Relaxed structures: Im-3m Na(100) on Cmcm TiSi2(001)

8 cells of Na(100) on 6 of TiSi2(001), with [010] along [310]; the film is strained by +2.5% and −0.6% in the plane and −1.1% along its normal. The learned potential PET-MAD placed the film on the substrate, for up to three pairs of terminations. DFT then relaxed up to 6 Å on each side of the interface, with the rest of the substrate held and the rest of the film rigid, and the same atoms of each slab alone.

The interface (Na48Si84Ti42), relaxed in r2SCAN+rVV10:
174
Lattice="5.2836 6.7505 0 -10.5672 13.5011 0 0 0 38.4" pbc="T T F"
Si -3.522 7.344 7.677
Si 0 7.344 7.677
Si 3.523 7.344 7.677
Si -8.806 14.095 7.677
Si -5.283 14.094 7.677
Si -1.761 14.094 7.677
Si 0 3.375 7.828
Si -5.284 10.126 7.828
Si -1.762 10.126 7.828
Si 1.761 10.126 7.828
Si -7.045 16.876 7.828
Si -3.523 16.876 7.828
Ti -1.759 5.375 7.878
Ti 1.763 5.375 7.878
Ti -7.043 12.126 7.878
Ti -3.521 12.126 7.878
Ti 0.002 12.126 7.878
Ti -5.282 18.876 7.878
Si -1.758 3.388 9.535
Si 1.765 3.388 9.535
Si -7.041 10.138 9.535
Si -3.519 10.138 9.535
Si 0.004 10.138 9.535
Si -5.28 16.889 9.535
Ti 0.001 1.374 9.561
Si -3.522 5.963 9.595
Si 0.001 5.963 9.595
Si 3.523 5.963 9.595
Ti -5.283 8.125 9.561
Ti -1.76 8.125 9.561
Ti 1.762 8.125 9.561
Si -8.805 12.714 9.595
Si -5.283 12.714 9.595
Si -1.76 12.714 9.595
Ti -7.044 14.876 9.561
Ti -3.521 14.876 9.561
Si -3.523 7.563 11.348
Si -0.001 7.563 11.348
Si 3.522 7.563 11.348
Si -8.807 14.314 11.348
Si -5.284 14.314 11.348
Si -1.762 14.314 11.348
Si 0 3.367 11.351
Ti -1.761 5.349 11.377
Ti 1.762 5.349 11.377
Si -5.284 10.118 11.351
Si -1.761 10.118 11.351
Si 1.761 10.118 11.351
Ti -7.044 12.1 11.377
Ti -3.522 12.1 11.377
Ti 0 12.1 11.377
Si -7.045 16.868 11.351
Si -3.523 16.868 11.351
Ti -5.283 18.851 11.377
Ti 0 1.392 13.109
Si -1.761 3.379 13.109
Si 1.761 3.379 13.109
Si -3.522 5.962 13.109
Si 0 5.962 13.109
Si 3.522 5.962 13.109
Ti -5.284 8.143 13.109
Ti -1.761 8.143 13.109
Ti 1.761 8.142 13.109
Si -7.045 10.13 13.109
Si -3.522 10.13 13.109
Si 0 10.13 13.109
Si -8.806 12.713 13.109
Si -5.284 12.713 13.109
Si -1.761 12.713 13.109
Ti -7.045 14.893 13.109
Ti -3.522 14.893 13.109
Si -5.284 16.88 13.109
Si 0.008 3.365 14.905
Ti -1.754 5.356 14.886
Ti 1.761 5.358 14.881
Si 0.006 7.548 14.895
Si -3.522 7.559 14.891
Si 3.524 7.554 14.89
Si -5.286 10.108 14.908
Si -1.766 10.115 14.903
Si 1.766 10.115 14.903
Ti -7.049 12.102 14.887
Ti -3.527 12.103 14.885
Ti -0.005 12.107 14.885
Si -8.809 14.316 14.878
Si -5.282 14.306 14.884
Si -1.763 14.296 14.9
Si -7.048 16.87 14.896
Si -3.518 16.857 14.898
Ti -5.28 18.856 14.88
Si -3.518 5.963 16.624
Si 3.528 5.957 16.628
Si -5.293 12.734 16.639
Si -8.809 12.759 16.637
Ti 0.014 1.378 16.697
Si -1.743 3.361 16.72
Si 1.769 3.373 16.734
Si 0.018 5.965 16.656
Ti -5.284 8.115 16.718
Ti -1.75 8.126 16.698
Ti 1.769 8.124 16.709
Si -7.056 10.102 16.72
Si -3.53 10.116 16.732
Si -0.001 10.121 16.715
Si -1.775 12.708 16.656
Ti -7.051 14.881 16.666
Ti -3.53 14.858 16.711
Si -5.269 16.864 16.692
Ti -1.773 5.38 18.303
Ti 1.8 5.383 18.341
Ti -7.064 12.125 18.285
Ti -3.576 12.131 18.332
Ti 0.017 12.142 18.306
Ti -5.268 18.872 18.29
Si -5.306 10.183 18.43
Si -1.752 10.187 18.42
Si 1.773 10.21 18.396
Si -6.973 16.898 18.412
Si -3.537 16.897 18.442
Si 0.017 3.423 18.461
Si -3.478 7.348 18.513
Si 3.546 7.362 18.492
Si -5.388 14.15 18.521
Si -0.009 7.354 18.551
Si -8.78 14.136 18.558
Si -1.777 14.091 18.56
Na -5.097 8.191 20.665
Na 1.841 8.407 20.667
Na 1.946 3.041 20.789
Na -3.685 14.479 20.771
Na -0.104 0.642 20.867
Na -1.705 8.391 20.861
Na -0.147 5.395 21.047
Na -7.308 10.462 21.001
Na -1.607 11.74 21.035
Na -7.039 13.805 21.27
Na -5.427 17.259 21.277
Na -3.522 5.064 21.392
Na -4.46 11.224 22.606
Na 2.61 5.954 23.027
Na -0.842 2.81 23.29
Na -1.595 14.407 23.423
Na -3.622 8.09 24.312
Na 1.257 9.064 24.28
Na -10.111 13.107 24.355
Na -4.927 14.288 24.416
Na -7.933 16.315 24.421
Na -0.798 5.938 24.542
Na -7.435 10.865 24.57
Na -1.378 11.303 24.617
Na -0.405 2.689 26.826
Na -3.707 5.221 26.826
Na 2.237 6.065 26.826
Na -1.065 8.596 26.826
Na -4.367 11.128 26.826
Na -7.67 13.659 26.826
Na -1.726 14.503 26.826
Na -5.028 17.034 26.826
Na -0.734 5.646 28.86
Na -4.036 8.177 28.86
Na 1.908 9.021 28.86
Na -7.339 10.709 28.86
Na -1.395 11.552 28.86
Na -4.697 14.084 28.86
Na -7.999 16.615 28.86
Na -5.357 19.991 28.86
Na -0.4 2.694 30.982
Na -3.702 5.225 30.982
Na 2.242 6.069 30.982
Na -1.06 8.601 30.982
Na -4.362 11.132 30.982
Na -7.665 13.664 30.982
Na -1.721 14.507 30.982
Na -5.023 17.039 30.982

The strained slab of Im-3m Na(100) alone (Na48), relaxed in r2SCAN+rVV10:
48
Lattice="5.2836 6.7505 0 -10.5672 13.5011 0 0 0 24" pbc="T T F"
Na -0.733 5.654 6.813
Na -4.029 8.184 6.834
Na 1.913 9.027 6.818
Na -7.322 10.711 6.819
Na -1.388 11.554 6.834
Na -4.685 14.085 6.819
Na -7.988 16.614 6.81
Na -5.348 19.995 6.818
Na -0.398 2.706 8.939
Na -3.7 5.223 8.949
Na 2.237 6.067 8.935
Na -7.668 13.66 8.938
Na -1.723 14.516 8.947
Na -5.018 17.039 8.936
Na -1.06 8.595 8.951
Na -4.364 11.135 8.951
Na -0.726 5.642 10.988
Na -4.035 8.178 10.976
Na 1.916 9.016 10.976
Na -7.342 10.71 10.98
Na -1.392 11.553 10.971
Na -4.702 14.09 10.977
Na -7.995 16.613 10.973
Na -5.36 19.992 10.968
Na -0.402 2.692 13.033
Na -3.704 5.223 13.033
Na 2.24 6.067 13.033
Na -1.062 8.599 13.033
Na -4.364 11.13 13.033
Na -7.667 13.662 13.033
Na -1.723 14.505 13.033
Na -5.025 17.037 13.033
Na -0.731 5.648 15.067
Na -4.033 8.18 15.067
Na 1.911 9.023 15.067
Na -7.336 10.711 15.067
Na -1.392 11.555 15.067
Na -4.694 14.086 15.067
Na -7.996 16.618 15.067
Na -5.354 19.993 15.067
Na -0.397 2.696 17.19
Na -3.699 5.228 17.19
Na 2.245 6.072 17.19
Na -1.057 8.603 17.19
Na -4.359 11.135 17.19
Na -7.662 13.666 17.19
Na -1.718 14.51 17.19
Na -5.02 17.041 17.19
